Relaxed structures from a DFT study of the (42-61) twin boundary in hcp Ru

They can include metastable forms and reference structures, such as a clean host or a free molecule. Learned potentials proposed many of the starting structures, and made any amorphous part.

One form of the boundary (Ru108), relaxed in r2SCAN:
108
Lattice="7.1544 0 0 -2.5551 8.5705 0 0 0 24.3601" pbc="T T T"
Ru 3.449 5.57 0.398
Ru -2.19 7.723 0.477
Ru 3.467 1.339 0.828
Ru 4.998 3.511 0.869
Ru 0.907 5.661 1.17
Ru 2.458 7.803 1.26
Ru 0.882 1.44 1.682
Ru 2.412 3.565 1.784
Ru -1.652 5.773 2.185
Ru -0.175 7.925 2.211
Ru 5.505 1.529 2.422
Ru -0.098 3.662 2.502
Ru 2.982 5.873 3.073
Ru 4.511 8.019 3.279
Ru 2.776 1.641 3.616
Ru 4.417 3.715 3.593
Ru 0.499 5.918 3.683
Ru 1.874 8.159 3.702
Ru 5.353 1.632 4.88
Ru -0.425 3.873 4.861
Ru 5.076 5.926 4.947
Ru -0.438 8 4.97
Ru 2.211 3.734 5.284
Ru 0.682 1.587 5.49
Ru 0.65 5.815 6.141
Ru 2.202 7.947 6.061
Ru 3.203 1.488 6.378
Ru 4.68 3.64 6.352
Ru 4.711 7.851 6.779
Ru 3.182 5.726 6.881
Ru 0.158 3.518 7.303
Ru 5.762 1.376 7.393
Ru -1.388 5.624 7.735
Ru 0.143 7.797 7.693
Ru 2.664 3.438 8.085
Ru 1.149 1.284 8.165
Ru 2.684 7.686 8.645
Ru 1.155 5.528 8.687
Ru 5.243 3.361 9.014
Ru 3.71 1.213 9.087
Ru -1.927 7.591 9.412
Ru 3.687 5.435 9.498
Ru 0.645 3.259 9.917
Ru 6.271 1.118 9.998
Ru 0.637 7.505 10.346
Ru -0.893 5.351 10.397
Ru 3.183 3.167 10.745
Ru 1.654 1.026 10.826
Ru 3.212 7.421 11.245
Ru 1.671 5.264 11.331
Ru 4.211 0.924 11.729
Ru 5.744 3.072 11.656
Ru 4.215 5.169 12.098
Ru -1.411 7.328 12.056
Ru 1.15 3.001 12.578
Ru 6.79 0.847 12.658
Ru -0.398 5.059 13.05
Ru 1.132 7.231 13.008
Ru 2.142 0.767 13.44
Ru 3.692 2.909 13.35
Ru 3.717 7.13 13.862
Ru 2.187 5.005 13.964
Ru 4.774 0.645 14.391
Ru 6.251 2.797 14.365
Ru -0.906 7.041 14.602
Ru 4.697 4.909 14.682
Ru 1.617 2.698 15.253
Ru 0.088 0.551 15.459
Ru 0.183 4.855 15.773
Ru 1.823 6.93 15.796
Ru 2.725 0.412 15.882
Ru 4.101 2.653 15.863
Ru 5.025 4.697 17.041
Ru 5.037 0.57 17.15
Ru -0.477 2.645 17.127
Ru -0.754 6.938 17.06
Ru 2.388 4.836 17.464
Ru 3.917 6.983 17.67
Ru 2.397 0.624 18.241
Ru 3.949 2.756 18.321
Ru -0.081 4.93 18.532
Ru 1.397 7.083 18.558
Ru -0.112 0.72 18.959
Ru 1.417 2.845 19.061
Ru 4.441 5.052 19.483
Ru -1.163 7.194 19.573
Ru 4.456 0.774 19.874
Ru 5.987 2.946 19.915
Ru 1.935 5.133 20.266
Ru 3.45 7.286 20.345
Ru 1.915 0.884 20.825
Ru 3.444 3.043 20.867
Ru -0.644 5.209 21.194
Ru 0.89 7.358 21.267
Ru 6.526 0.979 21.592
Ru 0.913 3.135 21.678
Ru 3.954 5.312 22.097
Ru -1.671 7.452 22.178
Ru 3.962 1.066 22.526
Ru 5.492 3.219 22.577
Ru 1.416 5.403 22.925
Ru 2.945 7.544 23.006
Ru 1.387 1.15 23.425
Ru 2.928 3.306 23.511
Ru -1.145 5.498 23.836
Ru 0.388 7.647 23.909
Ru 6.01 1.242 24.236
Ru 0.385 3.401 24.278

One form of the boundary (Ru108), relaxed in r2SCAN:
108
Lattice="7.1544 0 0 -2.5551 8.5705 0 0 0 24.3603" pbc="T T T"
Ru 1.915 0.884 0.086
Ru 3.444 3.043 0.128
Ru -0.644 5.209 0.455
Ru 0.89 7.358 0.528
Ru 6.526 0.979 0.853
Ru 0.912 3.135 0.939
Ru 3.954 5.312 1.358
Ru -1.671 7.452 1.439
Ru 3.962 1.066 1.787
Ru 5.492 3.219 1.838
Ru 1.416 5.403 2.186
Ru 2.945 7.544 2.267
Ru 1.387 1.15 2.686
Ru 2.928 3.306 2.772
Ru -1.145 5.498 3.097
Ru 0.388 7.647 3.17
Ru 6.01 1.242 3.497
Ru 0.385 3.401 3.539
Ru 3.449 5.57 4.019
Ru -2.19 7.723 4.099
Ru 3.467 1.339 4.449
Ru 4.998 3.511 4.491
Ru 0.907 5.661 4.791
Ru 2.458 7.803 4.881
Ru 0.882 1.441 5.304
Ru 2.412 3.565 5.405
Ru -1.652 5.773 5.806
Ru -0.175 7.926 5.832
Ru 5.505 1.53 6.043
Ru -0.098 3.662 6.123
Ru 2.982 5.873 6.694
Ru 4.511 8.02 6.9
Ru 2.776 1.641 7.237
Ru 4.417 3.715 7.214
Ru 0.499 5.918 7.304
Ru 1.874 8.159 7.323
Ru 5.353 1.632 8.501
Ru -0.425 3.873 8.482
Ru 5.076 5.926 8.568
Ru -0.438 8.001 8.591
Ru 2.211 3.734 8.906
Ru 0.682 1.588 9.112
Ru 2.202 7.947 9.683
Ru 0.65 5.815 9.763
Ru 3.203 1.488 10
Ru 4.68 3.64 9.973
Ru 4.711 7.851 10.4
Ru 3.182 5.726 10.502
Ru 0.158 3.518 10.925
Ru 5.762 1.376 11.014
Ru 0.143 7.797 11.315
Ru -1.388 5.624 11.357
Ru 2.664 3.438 11.707
Ru 1.149 1.284 11.786
Ru 1.156 5.528 12.309
Ru 2.684 7.687 12.266
Ru 5.243 3.361 12.636
Ru 3.71 1.213 12.708
Ru -1.927 7.591 13.033
Ru 3.687 5.435 13.119
Ru 0.645 3.259 13.538
Ru 6.271 1.118 13.619
Ru -0.893 5.351 14.018
Ru 0.637 7.505 13.968
Ru 1.654 1.026 14.447
Ru 3.183 3.167 14.367
Ru 3.212 7.421 14.866
Ru 1.671 5.264 14.952
Ru 5.744 3.072 15.277
Ru 4.211 0.924 15.35
Ru 4.215 5.169 15.719
Ru -1.411 7.328 15.677
Ru 1.15 3.001 16.199
Ru 6.79 0.847 16.279
Ru 1.132 7.231 16.629
Ru -0.398 5.059 16.671
Ru 3.692 2.909 16.971
Ru 2.142 0.767 17.061
Ru 3.717 7.13 17.484
Ru 2.187 5.005 17.586
Ru 4.774 0.645 18.012
Ru 6.251 2.797 17.986
Ru -0.905 7.041 18.223
Ru 4.697 4.909 18.303
Ru 1.617 2.698 18.874
Ru 0.088 0.551 19.08
Ru 0.183 4.855 19.395
Ru 1.823 6.93 19.417
Ru 2.725 0.412 19.504
Ru 4.101 2.653 19.484
Ru -0.477 2.645 20.748
Ru 5.025 4.697 20.662
Ru -0.754 6.938 20.681
Ru 5.037 0.57 20.771
Ru 2.388 4.836 21.086
Ru 3.917 6.983 21.292
Ru 2.397 0.624 21.863
Ru 3.949 2.756 21.943
Ru -0.081 4.93 22.153
Ru 1.397 7.082 22.18
Ru -0.112 0.72 22.58
Ru 1.417 2.845 22.682
Ru 4.441 5.052 23.105
Ru -1.163 7.194 23.194
Ru 4.456 0.774 23.495
Ru 5.987 2.946 23.537
Ru 1.935 5.133 23.887
Ru 3.45 7.286 23.966

One form of the boundary (Ru214), relaxed in r2SCAN:
214
Lattice="14.3088 0 0 -2.5551 8.5705 0 0 0 24.1924" pbc="T T T"
Ru 0.375 3.367 0.036
Ru 3.441 5.538 0.406
Ru 10.611 5.549 0.39
Ru -2.186 7.688 0.494
Ru 4.96 7.701 0.474
Ru 3.463 1.315 0.833
Ru 10.615 1.318 0.819
Ru 4.998 3.484 0.864
Ru 12.155 3.49 0.883
Ru 8.065 5.639 1.147
Ru 0.897 5.606 1.229
Ru 2.448 7.765 1.251
Ru 9.612 7.771 1.255
Ru 0.897 1.402 1.72
Ru 8.046 1.425 1.672
Ru 2.42 3.543 1.821
Ru 9.579 3.555 1.796
Ru -1.635 5.709 2.225
Ru 5.508 5.76 2.17
Ru -0.168 7.891 2.211
Ru 6.985 7.912 2.194
Ru 5.523 1.498 2.4
Ru 12.647 1.504 2.387
Ru 7.059 3.646 2.482
Ru -0.128 3.578 2.729
Ru 2.998 5.834 3.091
Ru 10.14 5.86 3.078
Ru 4.519 8.003 3.271
Ru 11.659 8 3.271
Ru 2.816 1.62 3.582
Ru 9.926 1.631 3.582
Ru 4.459 3.703 3.56
Ru 11.599 3.698 3.553
Ru 0.463 5.864 3.744
Ru 7.673 5.917 3.651
Ru 1.881 8.122 3.685
Ru 9.039 8.198 3.695
Ru 5.373 1.613 4.841
Ru 12.679 1.731 4.821
Ru 6.741 3.889 4.836
Ru 5.097 5.929 4.907
Ru 12.25 5.93 4.903
Ru -0.453 8.008 4.932
Ru 6.717 8.011 4.931
Ru 2.195 3.787 5.142
Ru 0.698 1.655 5.243
Ru 9.387 3.771 5.208
Ru 7.858 1.609 5.426
Ru 2.184 7.968 6.034
Ru 9.381 7.996 6.01
Ru 0.629 5.839 6.057
Ru 7.826 5.842 6.096
Ru 3.18 1.52 6.308
Ru 10.369 1.518 6.304
Ru 4.654 3.66 6.265
Ru 11.881 3.66 6.292
Ru 4.71 7.878 6.706
Ru 11.862 7.901 6.687
Ru 3.18 5.752 6.798
Ru 10.351 5.76 6.816
Ru 0.127 3.55 7.143
Ru 7.33 3.542 7.25
Ru 5.763 1.409 7.337
Ru 12.899 1.408 7.353
Ru -1.385 5.643 7.648
Ru 0.134 7.832 7.632
Ru 7.307 7.822 7.632
Ru 5.766 5.647 7.656
Ru 2.655 3.469 7.996
Ru 9.853 3.473 7.99
Ru 1.149 1.319 8.073
Ru 8.324 1.315 8.092
Ru 1.147 5.549 8.604
Ru 8.32 5.55 8.631
Ru 2.681 7.71 8.581
Ru 9.841 7.707 8.587
Ru 5.243 3.39 8.94
Ru 12.401 3.398 8.946
Ru 3.706 1.244 9.011
Ru 10.876 1.245 9.018
Ru -1.931 7.619 9.335
Ru 5.231 7.618 9.334
Ru 3.684 5.46 9.415
Ru 10.852 5.469 9.444
Ru 0.628 3.29 9.782
Ru 6.277 1.144 9.92
Ru 13.419 1.145 9.922
Ru 7.809 3.286 9.851
Ru -0.903 5.382 10.325
Ru 6.269 5.378 10.32
Ru 0.626 7.532 10.265
Ru 7.796 7.535 10.277
Ru 1.642 1.062 10.733
Ru 3.173 3.195 10.658
Ru 10.35 3.205 10.698
Ru 8.811 1.061 10.755
Ru 1.656 5.284 11.242
Ru 3.212 7.442 11.161
Ru 10.371 7.441 11.185
Ru 8.833 5.294 11.263
Ru 4.209 0.948 11.635
Ru 5.743 3.097 11.57
Ru 12.895 3.106 11.589
Ru 11.37 0.96 11.667
Ru 4.212 5.194 12.005
Ru -1.414 7.36 11.977
Ru 5.746 7.357 11.966
Ru 11.379 5.203 12.132
Ru 1.142 3.021 12.487
Ru 8.312 3.033 12.503
Ru 6.794 0.87 12.57
Ru 13.939 0.882 12.591
Ru 1.138 7.253 12.915
Ru 8.29 7.256 12.929
Ru -0.401 5.08 12.979
Ru 6.756 5.086 12.96
Ru 3.689 2.931 13.243
Ru 9.306 0.806 13.347
Ru 10.857 2.965 13.325
Ru 2.142 0.799 13.351
Ru 3.707 7.146 13.768
Ru 10.857 7.169 13.816
Ru 2.175 5.016 13.892
Ru 9.334 5.028 13.918
Ru 4.768 0.659 14.29
Ru 11.921 0.68 14.307
Ru 6.246 2.81 14.267
Ru 13.388 2.861 14.321
Ru -0.893 7.067 14.483
Ru 6.231 7.073 14.496
Ru 4.695 4.924 14.578
Ru 11.882 4.992 14.825
Ru 1.613 2.71 15.174
Ru 8.756 2.736 15.187
Ru 0.095 0.571 15.367
Ru 7.235 0.567 15.367
Ru 0.155 4.873 15.649
Ru 4.081 2.654 15.747
Ru 7.295 4.867 15.656
Ru 1.828 6.939 15.678
Ru 8.938 6.951 15.678
Ru 2.714 0.373 15.792
Ru 9.873 0.449 15.781
Ru 11.291 2.706 15.84
Ru 5.013 4.682 16.932
Ru -0.926 6.84 16.917
Ru 6.381 6.957 16.937
Ru 5.037 0.56 17.028
Ru 12.207 0.562 17.028
Ru -0.496 2.641 17
Ru 6.656 2.641 17.003
Ru 9.558 4.783 17.238
Ru 2.367 4.8 17.304
Ru 11.056 6.916 17.339
Ru 3.896 6.961 17.523
Ru 2.372 0.574 18.106
Ru 9.57 0.602 18.13
Ru 3.927 2.729 18.192
Ru 11.125 2.731 18.153
Ru -0.127 4.91 18.388
Ru 7.1 4.91 18.361
Ru 1.385 7.053 18.4
Ru 8.573 7.05 18.405
Ru -0.109 0.67 18.783
Ru 7.044 0.693 18.802
Ru 1.403 2.81 18.912
Ru 8.573 2.819 18.895
Ru 11.627 5.02 19.239
Ru 4.424 5.028 19.346
Ru -1.146 7.163 19.449
Ru 5.99 7.161 19.433
Ru 4.447 0.749 19.728
Ru 11.62 0.738 19.728
Ru 13.138 2.928 19.745
Ru 5.988 2.924 19.752
Ru 1.901 5.097 20.086
Ru 9.098 5.101 20.092
Ru 3.43 7.255 20.188
Ru 10.605 7.252 20.169
Ru 1.913 0.863 20.683
Ru 9.073 0.861 20.677
Ru 3.434 3.02 20.727
Ru 10.607 3.021 20.7
Ru -0.647 5.172 21.043
Ru 6.511 5.181 21.036
Ru 0.878 7.325 21.114
Ru 8.047 7.327 21.107
Ru 6.523 0.953 21.43
Ru 13.685 0.952 21.431
Ru 0.902 3.102 21.541
Ru 8.07 3.111 21.512
Ru 3.945 5.284 21.947
Ru 11.126 5.28 21.879
Ru -1.665 7.426 22.018
Ru 5.476 7.427 22.016
Ru 3.958 1.035 22.373
Ru 11.128 1.039 22.361
Ru 5.485 3.193 22.416
Ru 12.657 3.188 22.421
Ru 1.404 5.365 22.795
Ru 8.581 5.375 22.754
Ru 10.112 7.508 22.829
Ru 2.942 7.509 22.851
Ru 1.383 1.129 23.281
Ru 8.542 1.128 23.257
Ru 10.097 3.287 23.338
Ru 2.921 3.277 23.36
Ru -1.141 5.465 23.685
Ru 6.01 5.474 23.666
Ru 7.544 7.623 23.732
Ru 0.383 7.61 23.763
Ru 6.008 1.214 24.063
Ru 13.167 1.21 24.073
Ru 7.541 3.376 24.101

One form of the boundary (Ru106), relaxed in r2SCAN:
106
Lattice="7.1544 0 0 -2.5551 8.5705 0 0 0 24.0058" pbc="T T T"
Ru 0.35 1.133 0.009
Ru 1.876 3.284 0.062
Ru 4.958 5.462 0.408
Ru -0.676 7.609 0.55
Ru 4.942 1.214 0.894
Ru -0.687 3.37 1.001
Ru 2.408 5.569 1.314
Ru 3.937 7.72 1.385
Ru 2.402 1.292 1.711
Ru 3.933 3.45 1.736
Ru -0.144 5.647 2.264
Ru 1.378 7.802 2.357
Ru -0.138 1.386 2.686
Ru 1.382 3.585 2.68
Ru 4.439 5.737 2.951
Ru -1.171 7.868 3.193
Ru 4.448 1.503 3.541
Ru 5.957 3.641 3.658
Ru 1.877 5.846 4.016
Ru 3.409 7.964 4.045
Ru 1.905 1.598 4.233
Ru 3.443 3.753 4.251
Ru -0.56 5.975 5.116
Ru 0.912 8.123 5.221
Ru 6.416 1.631 5.387
Ru 0.824 3.742 5.359
Ru 4.247 5.975 5.455
Ru 1.774 1.58 6.537
Ru 3.203 3.847 6.572
Ru 1.576 5.883 6.708
Ru 3.231 7.963 6.72
Ru 5.81 3.685 6.997
Ru 4.305 1.523 7.16
Ru -1.361 7.841 7.527
Ru 4.261 5.747 7.877
Ru -0.319 1.4 8.044
Ru 1.151 3.589 8.062
Ru 1.189 7.813 8.416
Ru -0.34 5.663 8.535
Ru 2.212 1.289 9.04
Ru 3.758 3.441 9.009
Ru 2.215 5.572 9.428
Ru 3.757 7.739 9.371
Ru -0.879 3.373 9.759
Ru 4.762 1.223 9.854
Ru -0.867 7.62 10.219
Ru 4.766 5.46 10.373
Ru 1.694 3.292 10.688
Ru 0.169 1.145 10.757
Ru 1.693 7.537 11.089
Ru 0.14 5.387 11.16
Ru 4.265 3.179 11.602
Ru 2.723 1.044 11.654
Ru 4.249 7.438 12.012
Ru 2.723 5.287 12.064
Ru -0.359 3.108 12.411
Ru 5.275 0.961 12.553
Ru -0.343 7.357 12.897
Ru 5.286 5.2 13.004
Ru 2.191 3.001 13.317
Ru 0.662 0.85 13.388
Ru 0.667 5.121 13.739
Ru 2.197 7.279 13.714
Ru 4.743 2.923 14.267
Ru 3.221 0.769 14.36
Ru 3.217 4.985 14.683
Ru 4.738 7.184 14.689
Ru 0.16 2.834 14.954
Ru 5.77 0.702 15.196
Ru 0.151 7.067 15.544
Ru -1.358 4.929 15.661
Ru 1.19 0.606 16.048
Ru 2.722 2.725 16.019
Ru 2.694 6.972 16.236
Ru 1.156 4.817 16.254
Ru 5.16 2.595 17.119
Ru 3.688 0.447 17.224
Ru 3.775 4.829 17.362
Ru -1.817 6.94 17.39
Ru 0.352 2.596 17.458
Ru 2.826 6.99 18.54
Ru 1.396 4.724 18.574
Ru 1.368 0.608 18.723
Ru 3.024 2.688 18.711
Ru -1.211 4.886 19
Ru 0.295 7.047 19.163
Ru 5.961 0.73 19.53
Ru 0.339 2.823 19.88
Ru 4.918 7.171 20.046
Ru 3.448 4.982 20.065
Ru 3.41 0.758 20.419
Ru 4.939 2.907 20.538
Ru 0.841 5.13 21.012
Ru 2.387 7.282 21.043
Ru 0.842 0.831 21.374
Ru 2.384 2.999 21.431
Ru 5.478 5.198 21.762
Ru -0.163 7.347 21.857
Ru 5.466 0.951 22.222
Ru -0.167 3.11 22.376
Ru 2.905 5.279 22.691
Ru 4.43 7.425 22.76
Ru 2.906 1.034 23.092
Ru 4.459 3.183 23.163
Ru 0.335 5.391 23.605
Ru 1.876 7.526 23.657

One form of the boundary (Ru218), relaxed in r2SCAN:
218
Lattice="9.7095 -8.5705 0 4.5992 8.5705 0 0 0 24.6282" pbc="T T T"
Ru 8.631 -3.129 0.099
Ru 6.054 5.46 0.094
Ru 2.983 -0.97 0.16
Ru 10.173 -0.976 0.168
Ru 8.636 -7.373 0.503
Ru 6.073 1.214 0.49
Ru 7.596 3.377 0.51
Ru 10.16 -5.218 0.552
Ru 6.062 -3.054 1.03
Ru 3.506 5.531 1.016
Ru 7.584 -0.916 1.063
Ru 5.033 7.684 1.108
Ru 3.51 1.294 1.416
Ru 10.702 1.297 1.426
Ru 7.625 -5.11 1.501
Ru 5.035 3.466 1.493
Ru 10.686 -2.964 1.825
Ru 3.513 -2.927 1.798
Ru 5.06 -0.8 1.905
Ru 12.218 -0.802 1.889
Ru 8.118 1.381 2.102
Ru 0.955 1.39 2.311
Ru 2.481 3.513 2.403
Ru 9.624 3.54 2.363
Ru 8.136 -2.86 2.781
Ru 9.628 -0.711 2.814
Ru 5.55 5.741 2.821
Ru 2.464 -0.677 2.866
Ru 8.117 -7.093 3.085
Ru 5.545 1.484 3.087
Ru 7.089 3.653 3.064
Ru 9.697 -4.966 3.188
Ru 5.544 -2.778 3.692
Ru 12.732 -2.731 3.681
Ru 7.087 -0.666 3.704
Ru 4.566 8.003 3.9
Ru 10.195 1.59 4.127
Ru 7.01 -4.837 4.235
Ru 2.862 1.622 4.284
Ru 4.46 3.735 4.255
Ru 3.081 -2.716 4.375
Ru 10.23 -2.662 4.362
Ru 4.497 -0.472 4.409
Ru 11.668 -0.493 4.408
Ru 7.741 1.683 4.481
Ru 7.855 -6.895 5.581
Ru 9.246 -4.654 5.56
Ru 7.583 -2.571 5.62
Ru 2.111 -0.582 5.648
Ru 9.251 -0.507 5.627
Ru 5.263 1.657 5.614
Ru 6.717 3.815 5.596
Ru 5.067 5.921 5.635
Ru 2.18 3.768 5.956
Ru 9.361 3.822 5.958
Ru 10.365 -6.959 6.178
Ru 7.808 1.704 6.719
Ru 10.298 -2.71 6.844
Ru 4.682 -0.589 6.785
Ru 11.819 -0.571 6.782
Ru 3.144 -2.741 6.851
Ru 7.193 -4.882 7.066
Ru 3.141 1.532 7.106
Ru 10.338 1.53 7.119
Ru 4.627 3.702 7.067
Ru 7.22 -0.688 7.549
Ru 4.665 7.891 7.476
Ru 5.684 -2.818 7.59
Ru 3.127 5.771 7.594
Ru 9.827 -5.005 8.007
Ru 8.278 -7.148 8.1
Ru 5.689 1.409 8.141
Ru 7.219 3.628 8.158
Ru 2.629 -0.737 8.415
Ru 9.78 -0.737 8.421
Ru 8.274 -2.912 8.472
Ru 5.686 5.68 8.468
Ru 2.616 3.481 8.822
Ru 9.764 3.493 8.832
Ru 1.095 1.328 8.88
Ru 8.257 1.313 9.098
Ru 3.656 -2.979 9.437
Ru 10.814 -3 9.405
Ru 5.182 -0.838 9.361
Ru 12.345 -0.838 9.358
Ru 7.751 -5.174 9.739
Ru 3.63 1.259 9.84
Ru 10.82 1.255 9.818
Ru 5.168 3.41 9.765
Ru 5.168 7.642 10.143
Ru 6.19 -3.102 10.213
Ru 7.724 -0.963 10.176
Ru 3.625 5.483 10.241
Ru 10.3 -5.27 10.649
Ru 8.769 -7.411 10.74
Ru 6.212 1.171 10.745
Ru 7.737 3.322 10.711
Ru 8.767 -3.186 11.136
Ru 3.121 -1.015 11.086
Ru 10.307 -1.027 11.081
Ru 6.191 5.41 11.149
Ru 3.116 3.213 11.503
Ru 10.289 3.207 11.488
Ru 1.59 1.071 11.581
Ru 8.759 1.065 11.624
Ru 5.696 -1.104 11.916
Ru 12.855 -1.108 11.995
Ru 4.16 -3.26 12.072
Ru 11.321 -3.266 12.069
Ru 8.255 -5.46 12.408
Ru 5.678 3.129 12.414
Ru 4.135 0.976 12.482
Ru 11.325 0.97 12.474
Ru 6.713 -3.377 12.824
Ru 8.236 -1.214 12.804
Ru 5.673 7.373 12.817
Ru 4.149 5.218 12.866
Ru 10.803 -5.531 13.33
Ru 8.247 3.054 13.344
Ru 9.276 -7.684 13.423
Ru 6.725 0.916 13.377
Ru 3.607 -1.297 13.74
Ru 10.799 -1.294 13.73
Ru 9.274 -3.466 13.807
Ru 6.684 5.11 13.815
Ru 10.795 2.927 14.112
Ru 3.623 2.964 14.139
Ru 2.09 0.802 14.204
Ru 9.248 0.8 14.219
Ru 6.191 -1.381 14.416
Ru 13.354 -1.39 14.626
Ru 4.685 -3.54 14.677
Ru 11.828 -3.513 14.717
Ru 8.758 -5.741 15.135
Ru 4.681 0.711 15.128
Ru 6.173 2.86 15.095
Ru 11.844 0.677 15.18
Ru 7.22 -3.653 15.378
Ru 8.764 -1.484 15.401
Ru 6.191 7.093 15.4
Ru 4.612 4.966 15.502
Ru 7.221 0.666 16.018
Ru 1.576 2.731 15.995
Ru 8.765 2.778 16.007
Ru 9.743 -8.003 16.215
Ru 4.114 -1.59 16.441
Ru 7.299 4.837 16.549
Ru 9.849 -3.735 16.569
Ru 11.446 -1.622 16.598
Ru 2.641 0.493 16.722
Ru 9.812 0.472 16.723
Ru 4.079 2.662 16.676
Ru 11.228 2.716 16.689
Ru 6.567 -1.683 16.795
Ru 9.242 -5.921 17.949
Ru 7.592 -3.815 17.91
Ru 9.046 -1.657 17.928
Ru 5.058 0.507 17.941
Ru 6.726 2.571 17.934
Ru 5.063 4.654 17.874
Ru 6.453 6.895 17.896
Ru 12.198 0.582 17.963
Ru 4.948 -3.822 18.273
Ru 12.129 -3.768 18.27
Ru 3.944 6.959 18.492
Ru 6.5 -1.704 19.033
Ru 2.49 0.571 19.096
Ru 9.626 0.589 19.1
Ru 4.011 2.71 19.158
Ru 11.164 2.741 19.165
Ru 9.682 -3.702 19.382
Ru 3.97 -1.53 19.433
Ru 11.168 -1.532 19.42
Ru 7.116 4.882 19.38
Ru 9.643 -7.891 19.79
Ru 11.182 -5.771 19.908
Ru 7.088 0.688 19.863
Ru 8.624 2.818 19.904
Ru 4.482 5.005 20.321
Ru 6.031 7.148 20.415
Ru 7.09 -3.628 20.472
Ru 8.62 -1.409 20.456
Ru 4.529 0.737 20.735
Ru 11.679 0.737 20.729
Ru 8.623 -5.68 20.783
Ru 6.034 2.912 20.786
Ru 4.544 -3.493 21.146
Ru 11.693 -3.481 21.136
Ru 13.214 -1.328 21.194
Ru 6.052 -1.313 21.412
Ru 1.964 0.838 21.672
Ru 9.127 0.838 21.675
Ru 3.495 3 21.719
Ru 10.653 2.979 21.751
Ru 9.141 -3.41 22.079
Ru 3.488 -1.255 22.132
Ru 6.558 5.174 22.053
Ru 10.678 -1.259 22.154
Ru 9.14 -7.642 22.457
Ru 6.585 0.963 22.491
Ru 8.119 3.102 22.527
Ru 10.684 -5.483 22.555
Ru 6.572 -3.322 23.025
Ru 4.008 5.27 22.963
Ru 8.097 -1.171 23.059
Ru 5.54 7.411 23.054
Ru 4.002 1.027 23.395
Ru 11.188 1.015 23.4
Ru 8.118 -5.41 23.464
Ru 5.542 3.186 23.451
Ru 4.019 -3.207 23.802
Ru 11.192 -3.213 23.817
Ru 5.55 -1.065 23.939
Ru 12.718 -1.071 23.895
Ru 8.612 1.104 24.231
Ru 1.454 1.108 24.309
Ru 2.987 3.266 24.383
Ru 10.148 3.26 24.386

The cleaved cell (Ru108, net moment 7.6 μB), relaxed in r2SCAN:
108
Lattice="7.1544 0 0 -2.5551 8.5705 0 0 0 37.3601" pbc="T T F"
Ru 5.265 1.658 7.045
Ru -0.342 3.795 6.961
Ru 5.266 5.896 7.425
Ru -0.378 8.083 7.386
Ru 0.58 1.561 7.836
Ru 2.143 3.692 7.787
Ru 0.649 5.828 8.242
Ru 2.133 7.967 8.2
Ru 4.707 3.608 8.565
Ru 3.213 1.499 8.695
Ru 4.706 7.85 9.02
Ru 3.206 5.725 9.086
Ru 5.774 1.385 9.541
Ru 0.145 3.527 9.46
Ru 0.137 7.794 9.897
Ru -1.381 5.617 9.951
Ru 2.68 3.458 10.346
Ru 1.158 1.294 10.421
Ru 2.68 7.692 10.796
Ru 1.156 5.544 10.866
Ru 5.23 3.357 11.235
Ru 3.701 1.205 11.316
Ru 3.695 5.452 11.726
Ru -1.924 7.594 11.654
Ru 0.64 3.27 12.135
Ru 6.262 1.117 12.207
Ru -0.89 5.347 12.619
Ru 0.642 7.498 12.57
Ru 1.653 1.031 13.05
Ru 3.186 3.173 12.974
Ru 1.671 5.27 13.542
Ru 3.207 7.426 13.454
Ru 4.21 0.923 13.95
Ru 5.743 3.071 13.871
Ru 4.215 5.177 14.313
Ru -1.408 7.332 14.272
Ru 1.152 3.003 14.797
Ru 6.789 0.851 14.876
Ru 1.131 7.231 15.223
Ru -0.395 5.059 15.27
Ru 3.691 2.913 15.573
Ru 2.144 0.77 15.66
Ru 3.715 7.134 16.078
Ru 2.19 5.011 16.184
Ru 4.766 0.646 16.607
Ru 6.248 2.795 16.585
Ru -0.906 7.045 16.82
Ru 4.703 4.914 16.896
Ru 1.614 2.704 17.468
Ru 0.086 0.553 17.677
Ru 0.178 4.862 17.986
Ru 1.822 6.935 18.017
Ru 2.721 0.419 18.104
Ru 4.1 2.657 18.081
Ru -0.478 2.65 19.343
Ru 5.02 4.704 19.256
Ru -0.754 6.942 19.279
Ru 5.033 0.576 19.374
Ru 2.386 4.838 19.683
Ru 3.913 6.989 19.892
Ru 2.403 0.629 20.464
Ru 3.949 2.76 20.54
Ru -0.089 4.932 20.753
Ru 1.393 7.081 20.775
Ru -0.109 0.725 21.176
Ru 1.416 2.849 21.282
Ru 4.444 5.055 21.7
Ru -1.164 7.198 21.787
Ru 4.459 0.773 22.09
Ru 5.986 2.946 22.137
Ru 1.934 5.136 22.484
Ru 3.452 7.289 22.563
Ru 1.915 0.892 23.047
Ru 3.447 3.047 23.088
Ru -0.645 5.209 23.411
Ru 0.889 7.357 23.489
Ru 6.526 0.985 23.818
Ru 0.907 3.14 23.906
Ru 3.953 5.316 24.31
Ru -1.668 7.459 24.386
Ru 3.965 1.061 24.741
Ru 5.497 3.213 24.79
Ru 1.408 5.402 25.153
Ru 2.94 7.555 25.225
Ru 1.395 1.167 25.634
Ru 2.931 3.308 25.706
Ru -1.154 5.491 26.044
Ru 0.376 7.642 26.125
Ru 6.01 1.259 26.494
Ru 0.381 3.407 26.564
Ru 3.458 5.58 26.939
Ru -2.175 7.744 27.014
Ru 3.473 1.332 27.409
Ru 4.991 3.509 27.463
Ru 0.919 5.671 27.819
Ru 2.444 7.813 27.9
Ru 0.907 1.44 28.274
Ru 2.406 3.565 28.34
Ru -1.641 5.785 28.665
Ru -0.148 7.893 28.795
Ru 5.503 1.543 29.118
Ru -0.167 3.681 29.16
Ru 2.88 5.846 29.524
Ru 4.442 7.977 29.573
Ru 2.966 1.61 29.935
Ru 4.477 3.798 29.974
Ru 0.41 5.943 30.315
Ru 1.958 8.08 30.399
